Relaxed structures: amorphous Ti43Zr29Hf28 oxide

A learned potential made each cell by melting and quenching, and DFT then relaxed it at 0 K.

A cell of the glass, with its volume free (Hf9O66Ti14Zr10), relaxed in r2SCAN+rVV10:
99
Lattice="10.5452 0 0 0 10.5452 0 0 0 10.5452" pbc="T T T"
O 5.664 0.64 0.02
O 5.609 6.766 0.135
Hf 8.68 8.038 0.106
O 9.357 1.129 0.435
O 10.435 9.051 0.635
Ti 3.319 3.454 0.692
O 9.744 4.07 0.832
O 10.294 6.507 1.007
O 3.616 1.681 1.244
Ti 8.618 2.634 1.245
O 4.267 4.834 1.268
O 1.264 0.76 1.368
Hf 1.47 7.582 1.372
O 7.965 9.879 1.405
O 3.464 7.275 1.485
O 6.718 4.79 1.56
Zr 8.676 5.573 1.936
O 7.673 7.386 1.887
Zr 5.401 0.891 2.072
O 6.935 2.114 2.176
Zr 5.277 6.555 2.177
Zr 10.104 10.444 2.207
O 5.542 8.67 2.445
O 2.139 3.514 2.512
O 9.321 1.652 2.915
O 1.241 8.904 2.868
Zr 2.445 1.544 2.969
O 8.43 3.903 3.036
Ti 7.406 9.042 2.97
O 3.783 0.015 3.329
O 4.812 2.586 3.298
Ti 6.312 3.593 3.336
O 1.754 6.074 3.577
O 9.461 6.241 3.709
O 9.206 9.17 3.662
O 6.069 5.46 3.817
O 6.366 10.378 3.8
O 0.798 0.615 3.858
Ti 1.886 4.335 4.151
O 4.456 7.281 4.154
Ti 4.785 9.218 4.163
Ti 9.101 2.744 4.339
Ti 1.323 9.574 4.617
O 7.284 7.765 4.682
O 0.124 3.688 4.775
Ti 9.181 7.531 4.803
O 2.424 2.369 4.934
O 7.163 2.944 4.888
O 3.431 4.816 5.066
O 2.99 8.933 5.151
Hf 2.573 6.812 5.346
O 0.555 8.048 5.307
Ti 5.863 6.561 5.514
O 8.933 1.556 5.781
O 5.375 9.103 6.033
O 6.037 4.944 6.242
O 1.45 5.33 6.344
O 1.14 10.474 6.383
O 9.435 6.864 6.532
Ti 2.306 1.662 6.576
O 8.859 4.301 6.62
O 4.212 6.712 6.57
O 3.865 0.667 6.715
Ti 0.149 4.143 6.798
O 8.88 9.585 6.77
Zr 7.336 2.879 6.966
Zr 4.198 4.546 7.085
Ti 9.835 0.821 7.203
O 0.519 2.346 7.206
O 5.382 2.817 7.328
O 6.963 7.137 7.346
Zr 3.567 9.26 7.259
Zr 0.07 8.405 7.44
Zr 6.952 9.136 7.393
O 2.049 7.92 7.505
O 2.982 2.947 7.679
O 6.364 0.567 8.077
Hf 8.455 5.89 8.115
O 8.615 1.624 8.281
O 7.14 4.367 8.472
O 10.364 4.858 8.576
Hf 4.604 1.49 8.701
O 4.707 8.62 8.706
O 0.027 10.192 8.651
O 2.879 0.385 8.933
O 4.379 5.459 8.903
O 9.705 7.48 8.951
O 7.677 9.217 9.369
Hf 7.574 0.685 9.903
O 4.689 3.112 9.938
Hf 3.815 7.184 9.906
Hf 1.367 10.415 10.121
Hf 6.065 4.739 10.163
O 8.022 6.07 10.159
O 1.725 3.569 10.32
Ti 0.559 4.947 10.259
O 1.906 6.206 10.257
O 7.442 2.732 10.398
O 2.325 8.742 10.399

A cell of the glass, with its volume free (Hf9O64Ti14Zr9), relaxed in r2SCAN+rVV10:
96
Lattice="10.5215 0 0 0 10.5215 0 0 0 10.5215" pbc="T T T"
O 8.661 0.142 0.172
O 9.318 6.004 0.215
O 1.289 2.692 0.289
Ti 10.291 9.103 0.322
O 1.742 5.427 0.636
O 1.084 7.825 0.553
Hf 5.062 8.574 0.585
O 5.961 2.285 0.729
O 7.036 5.13 0.746
Zr 10.062 1.746 0.902
Ti 7.013 0.781 0.993
O 3.372 9.865 0.994
O 3.549 7.353 1.093
Ti 7.809 6.98 1.213
O 4.073 4.409 1.348
O 9.039 8.326 1.412
Ti 0.216 6.013 1.451
O 3.235 1.809 1.582
Zr 2.256 3.723 1.719
O 5.815 10.279 1.926
Zr 5.844 4.12 1.971
O 6.141 7.489 2.024
O 8.219 1.759 2.09
Hf 2.195 8.399 2.308
O 0.623 9.817 2.308
O 0.265 4.468 2.433
Ti 4.111 0.516 2.558
O 0.465 1.963 2.827
O 8.304 6.432 2.993
O 0.65 7.07 2.981
O 5.302 5.394 3.648
O 3.099 9.849 3.617
O 6.466 3.05 3.655
O 2.472 4.146 3.818
Ti 0.23 0.137 3.933
O 4.504 1.557 3.907
Ti 7.976 1.958 3.925
O 3.203 7.438 3.892
Zr 6.518 7.02 4.015
O 9.002 0.328 4.158
O 5.672 8.914 4.272
Hf 0.589 3.435 4.358
Zr 9.76 7.227 4.538
O 9.047 3.204 4.621
Hf 3.543 5.617 4.799
O 8.096 8.376 4.77
O 0.397 9.019 4.914
Ti 3.973 8.784 5.038
O 10.22 5.232 5.145
O 0.82 1.494 5.217
O 6.926 1.191 5.348
Hf 5.256 2.58 5.463
O 7.655 5.995 5.488
Zr 7.048 9.676 5.846
O 4.837 7.057 5.854
O 4.295 4.267 6.146
Ti 8.504 4.585 6.05
O 2.109 6.156 6.1
O 3.414 1.933 6.314
O 7.009 3.503 6.319
O 5.035 9.936 6.3
O 1.206 3.681 6.443
O 2.698 9.499 6.375
O 10.198 7.239 6.608
Ti 0.622 5.574 7.019
Hf 0.867 8.803 7.04
Ti 0.524 1.764 7.068
Ti 3.765 0.393 7.173
O 9.334 2.443 7.229
Ti 7.593 1.996 7.34
O 5.533 1.651 7.43
O 0.185 0.056 7.451
O 7.931 0.148 7.478
O 6.868 8.366 7.497
O 9.328 4.965 7.694
Zr 2.965 3.79 7.771
Hf 5.486 6.784 7.858
O 1.847 1.953 8.344
O 3.951 5.525 8.508
O 6.806 5.552 8.465
O 1.808 7.874 8.478
O 1.515 5.102 8.566
O 3.921 0.33 8.993
O 7.118 2.752 8.955
Hf 7.812 9.371 9.051
O 9.679 8.69 9.165
Ti 5.443 1.858 9.315
O 4.499 7.862 9.285
O 3.957 2.867 9.414
Zr 8.261 4.644 9.537
Hf 2.711 6.671 9.707
O 6.26 0.099 9.862
Zr 2.489 1.089 10.269
O 6.949 8.013 10.284
O 0.7 0.229 10.423
O 9.215 3.12 10.396

A cell of the glass, with its volume free (Hf9O66Ti14Zr10), relaxed in r2SCAN+rVV10:
99
Lattice="10.5688 0 0 0 10.5688 0 0 0 10.5688" pbc="T T T"
Hf 6.129 1.892 0.063
Zr 3.506 9.314 0.096
O 0.872 4.853 0.362
O 6.784 6.378 0.448
Zr 8.441 7.549 0.847
Zr 10.478 3.082 0.915
Ti 5.521 5.236 0.89
O 2.045 2.658 1.227
O 10.454 7.149 1.204
O 2.152 10.158 1.236
O 9.328 9.601 1.267
O 8.536 3.019 1.433
O 5.583 3.358 1.513
O 3.553 5.151 1.495
O 4.537 8.897 1.805
O 6.623 0.957 1.971
Zr 2.018 1.08 2.454
O 10.411 1.416 2.481
O 7.171 8.275 2.512
O 8.551 6.018 2.554
O 0.31 4.304 2.745
O 5.546 6.034 2.746
Ti 0.001 6.119 2.819
Hf 5.838 9.82 2.832
O 4.176 1.043 3.04
Hf 8.446 1.847 2.992
O 1.819 6.779 3.018
Ti 9.931 9.664 2.991
Ti 5.254 2.523 3.104
Hf 3.568 5.778 3.442
Ti 7.172 6.619 3.502
O 10.107 8.005 3.639
O 1.06 10.018 3.574
O 8.448 10.438 3.849
O 4.463 3.871 4.04
O 6.778 2.501 4.079
Ti 1.882 8.357 4.141
O 1.893 2.037 4.427
O 9.217 3.041 4.459
O 3.716 7.517 4.542
O 10.428 5.717 4.749
Zr 0.631 3.776 4.815
O 5.853 9.506 4.836
O 3.062 9.832 4.792
O 2.489 4.821 5.004
O 6.823 5.318 4.965
O 7.814 7.565 5.095
Ti 2.584 0.852 5.697
O 1.158 8.054 5.675
Zr 7.698 3.447 5.755
Zr 7.847 9.736 5.775
Ti 3.908 3.883 5.935
Ti 4.286 8.922 5.961
O 7.753 1.189 6.094
Zr 9.827 7.123 6.125
O 9.663 9.194 6.361
O 5.709 3.475 6.49
Ti 6.884 6.422 6.5
O 3.298 2.367 6.695
O 0.27 3.293 6.674
O 4.081 0.043 6.828
O 1.255 0.527 6.847
O 8.641 5.317 6.804
O 5.394 7.524 6.854
O 4.059 5.01 7.349
O 2.99 8.233 7.256
O 7.919 7.634 7.545
O 6.79 10 7.625
O 8.104 3 7.712
Zr 1.112 9.144 7.735
O 0.331 7.104 7.825
Ti 7.584 1.203 7.99
O 6.511 5.481 8.109
O 9.436 0.581 8.181
Hf 0.213 2.153 8.273
O 5.838 1.867 8.413
Ti 5.456 3.923 8.421
Hf 3.727 6.776 8.467
Hf 3.659 1.235 8.582
Ti 6.677 8.484 8.64
Hf 8.349 4.756 8.861
O 2.158 5.469 8.936
O 2.024 2.478 9.032
O 2.496 10.226 8.986
O 9.879 3.549 9.45
O 4.998 8.168 9.387
O 0 9.036 9.449
O 4.315 2.952 9.718
O 4.567 5.35 9.832
O 9.128 6.31 9.811
O 7.746 0.955 9.942
O 6.771 3.828 9.896
Zr 0.664 6.622 9.852
O 2.457 7.706 9.914
O 7.775 8.884 9.99
Ti 9.464 10.41 10.047
O 4.677 0.461 10.278
O 10.536 1.235 10.377
Hf 2.739 4.155 10.395

A cell of the glass, with its volume free (Hf10O66Ti14Zr9), relaxed in r2SCAN+rVV10:
99
Lattice="10.543 0 0 0 10.543 0 0 0 10.543" pbc="T T T"
Ti 8.204 0.831 0.086
O 4.092 9.607 0.204
O 4.175 1.718 0.307
O 9.466 5.859 0.345
O 10.18 8.616 0.735
O 9.507 1.89 0.795
Hf 8.307 7.87 0.946
O 6.245 8.365 0.983
O 6.691 1.784 1.127
O 1.383 2.135 1.076
Ti 2.941 8.185 1.088
O 4.033 6.728 1.212
Ti 8.194 4.606 1.299
O 7.986 10.038 1.253
Hf 5.723 10.344 1.487
Hf 0.644 5.474 1.596
O 7.329 6.24 1.807
Zr 3.225 2.539 2.036
O 9.896 4.004 2.136
O 1.678 7.116 2.121
O 4.965 3.535 2.304
O 2.203 4.373 2.449
O 2.168 9.517 2.423
Hf 5.488 7.09 2.47
Zr 0.037 2.014 2.683
O 4.612 8.917 2.742
O 4.449 1.032 2.754
O 7.432 3.865 2.785
Hf 0.348 8.554 2.794
O 9.921 6.617 2.861
O 10.278 0.018 2.959
Ti 6.248 2.429 2.968
O 8.664 8.585 3.091
O 6.632 0.257 3.347
O 8.535 1.803 3.368
O 2.052 1.659 3.535
Ti 8.41 10.427 3.616
Zr 3.415 10.24 3.94
Ti 2.999 5.088 4.007
O 4.37 6.332 4.07
Ti 8.537 6.884 4.231
O 6.67 7.313 4.283
O 10.525 2.798 4.67
O 3.663 3.603 4.698
Hf 8.47 3.291 4.771
O 8.55 5.199 4.831
O 0.803 8.212 4.805
O 6.362 2.853 4.899
O 1.604 5.635 4.965
O 4.702 9.258 5.325
O 1.798 10.399 5.304
O 8.966 10.376 5.36
O 4.094 1.106 5.646
Zr 1.544 1.88 5.628
Zr 5.267 7.345 5.801
O 9.097 7.571 5.796
Ti 0.22 9.536 6.049
Hf 4.802 2.919 6.31
Ti 1.605 6.941 6.293
O 3.293 7.232 6.406
O 6.742 0.688 6.696
O 8.679 2.737 6.725
Ti 5.165 10.43 6.731
O 0.194 0.888 6.873
O 2.587 2.982 6.912
O 6.52 6.228 6.989
O 4.19 4.863 7.135
O 1.117 8.587 7.332
O 6.315 8.673 7.339
Hf 8.667 0.686 7.36
Zr 8.212 7.446 7.621
O 9.263 9.31 7.634
O 1.247 5.576 7.703
O 6.374 3.648 7.85
O 8.695 5.362 8.076
O 4.663 1.718 8.154
O 4.176 9.719 8.182
Ti 8.309 3.599 8.328
Ti 5.465 5.325 8.333
Zr 2.625 4.206 8.569
O 10.041 7.21 8.78
O 7.71 1.836 8.978
O 10.054 3.377 9.101
Ti 10.414 5.482 9.092
O 4.979 6.842 9.147
O 2.081 2.398 9.244
Zr 0.323 9.014 9.345
O 9.616 0.383 9.397
Hf 3.364 0.581 9.414
Hf 5.643 8.698 9.375
O 4.452 4.159 9.596
O 7.662 8.009 9.554
O 1.46 0.141 9.764
Zr 5.812 2.54 9.776
O 6.285 0.085 9.953
Ti 0.452 1.813 10.001
O 1.981 8.089 10.113
O 1.339 5.006 10.217
O 7.354 4.065 10.277

A cell of the glass, with its volume free (Hf9O68Ti15Zr10), relaxed in r2SCAN+rVV10:
102
Lattice="10.6285 0 0 0 10.6285 0 0 0 10.6285" pbc="T T T"
O 8.305 9.138 0.013
O 10.611 0.18 0.298
O 3.84 0.654 0.267
O 1.108 2.543 0.267
Zr 1.517 9.489 0.619
Zr 3.825 3.291 0.694
O 4.64 5.319 0.669
Ti 0.991 5.145 0.847
O 2.077 6.822 0.834
Hf 9.825 2.024 0.928
Hf 6.676 5.125 0.992
Zr 9.454 7.647 1.034
O 5.745 3.081 1.198
O 5.825 10.117 1.191
Ti 4.328 7.149 1.324
O 3.592 8.948 1.516
Ti 7.579 10.158 1.452
O 8.17 3.703 1.657
O 2.403 4.359 1.777
O 10.515 3.862 1.86
O 0.413 8.528 2.029
Ti 4.144 0.175 2.076
O 2.072 0.092 2.219
O 8.338 6.163 2.158
O 5.876 7.189 2.165
O 8.193 1.045 2.424
O 3.339 2.154 2.404
O 0.187 6.114 2.478
O 8.101 8.729 2.503
O 10.583 1.556 2.853
Zr 6.782 2.699 3.016
Ti 9.272 4.749 3.043
O 6.3 4.917 3.031
O 3.461 6.512 3.018
Ti 1.645 7.179 3.01
O 5.444 1.129 3.117
Zr 1.399 3.047 3.099
Hf 7.244 7.046 3.765
Ti 1.579 10.522 3.939
O 8.547 3.214 4.064
O 1.778 8.683 4.111
Hf 4.577 5.156 4.165
O 3.699 10.48 4.199
Ti 9.237 1.127 4.268
Hf 3.982 1.963 4.419
O 2.887 3.869 4.396
O 0.264 4.202 4.467
O 5.457 3.299 4.554
O 1.864 1.649 4.656
O 8.542 5.654 4.698
O 1.505 6.481 4.759
O 10.44 10.423 4.786
O 7.509 0.987 5.011
O 5.646 6.56 5.057
O 7.62 8.206 5.31
O 9.903 2.028 5.743
Hf 1.739 4.921 5.903
Zr 9.194 4.031 6.027
O 10.021 7.637 6.006
O 2.109 10.218 6.026
Zr 1.227 8.26 6.11
O 3.795 5.173 6.183
Ti 4.057 10.022 6.175
O 4.574 1.408 6.271
O 3.573 8.25 6.435
O 5.855 9.865 6.358
Ti 6.744 0.805 6.657
Zr 0.675 0.889 6.678
Ti 8.424 7.436 6.71
O 7.824 3.051 7.038
Hf 4.724 6.747 6.996
O 0.391 4.058 7.157
O 1.519 6.598 7.317
O 2.207 2.131 7.384
O 8.816 5.619 7.579
O 0.259 9.662 7.553
O 8.108 0.524 7.818
O 6.514 7.107 7.801
Ti 4.009 1.705 8.108
O 8.52 8.493 8.24
O 3.829 10.56 8.195
O 5.854 1.86 8.397
O 10.571 1.389 8.529
O 3.83 6.419 8.717
Hf 7.727 2.386 8.951
Hf 1.13 3.049 8.952
O 6.085 9.742 9.09
Zr 9.629 10.115 9.119
Zr 2.058 6.947 9.24
Ti 6.901 8.12 9.305
O 3.353 2.946 9.393
Ti 8.755 5.229 9.367
O 9.558 3.5 9.588
O 7.167 4.233 9.731
O 1.56 4.956 9.699
O 2.765 8.865 9.683
O 0.153 8.398 10.031
Ti 4.534 9.659 10.049
O 7.652 6.591 10.358
O 5.228 7.89 10.366
O 8.288 1.14 10.457
O 10.033 5.938 10.586

A cell of the glass, with its volume free (Hf9O66Ti14Zr10), relaxed in r2SCAN+rVV10:
99
Lattice="10.5852 0 0 0 10.5852 0 0 0 10.5852" pbc="T T T"
Zr 5.578 0.545 0.004
O 6.949 9.567 0.005
O 7.73 1.654 0.127
O 2.372 3.256 0.066
O 9.288 7.27 0.109
O 3.715 0.13 0.6
O 7.329 4.454 0.587
Zr 0.866 7.031 0.726
Hf 2.042 1.325 0.864
Ti 9.442 1.117 0.983
O 0.489 4.922 1.01
O 2.712 6.2 1.107
Hf 5.401 3.991 1.156
Ti 7.952 6.219 1.171
Ti 4.351 7.031 1.24
O 8.967 9.746 1.319
O 6.602 7.4 1.381
O 0.477 0.329 1.907
Ti 2.044 4.307 1.852
Ti 7.256 9.147 1.998
O 3.767 3.504 2.227
O 5.783 10.265 2.235
O 5.107 5.71 2.27
O 9.074 2.18 2.393
O 1.269 2.729 2.398
O 4 8.296 2.421
O 8.574 7.732 2.706
O 8.286 5.276 2.816
O 0.803 7.771 2.764
O 2.963 0.795 2.88
O 6.088 3.343 2.963
Zr 10.053 9.305 3.137
Ti 4.072 9.973 3.257
O 2.397 5.159 3.476
O 8.101 10.1 3.481
Hf 7.95 3.309 3.553
Zr 1.404 1.523 4.011
Zr 4.535 4.632 3.975
Zr 2.061 6.956 4.366
O 2.739 9.059 4.361
Hf 8.291 6.645 4.455
O 10.259 5.966 4.579
O 0.431 10.452 4.557
O 7.369 1.739 4.706
O 6.447 5.352 4.756
O 4.055 6.538 4.938
O 6.749 8.184 4.865
O 4.928 10.423 4.894
O 9.433 8.388 5.105
Hf 6.976 10.303 5.103
O 0.965 3.086 5.277
O 3.79 3.48 5.426
O 8.813 3.688 5.431
O 2.55 0.99 5.67
Ti 10.49 4.601 5.696
Ti 1.855 9.705 5.882
O 1.807 5.351 6.033
Hf 5.731 6.823 6.031
O 1.485 7.858 6.086
O 8.505 0.035 6.45
Ti 2.399 3.495 6.619
O 7.961 6.416 6.574
Zr 7.789 2.213 6.71
O 6.234 0.968 6.801
Ti 9.52 9.039 6.803
Hf 4.284 0.693 6.876
O 0.408 10.159 7.165
O 3.069 9.708 7.271
O 10.333 5.059 7.425
O 5.214 5.555 7.611
Ti 1.564 6.562 7.646
O 5.621 8.089 7.608
O 3.747 2.427 7.7
O 10.434 7.608 7.81
O 1.055 2.716 7.906
O 6.771 3.397 8.207
O 2.622 4.654 8.212
O 8.314 8.552 8.228
O 8.997 2.139 8.302
Hf 8.926 6.344 8.332
O 2.919 7.427 8.341
Hf 0.205 1.03 8.551
Zr 4.584 3.975 8.705
O 4.8 0.067 8.845
Ti 5.479 6.946 8.976
O 0.893 6.12 9.429
Zr 3.1 9.307 9.366
O 1.855 0.49 9.549
Zr 0.802 4.105 9.529
O 9.223 4.517 9.514
O 7.172 6.544 9.482
Ti 7.939 3.217 9.648
O 9.596 10.431 9.685
Ti 8.586 9.002 9.966
O 4.798 5.342 10.229
O 4.6 8.086 10.249
O 5.23 2.594 10.274
O 0.019 2.117 10.487
O 1.651 8.631 10.563
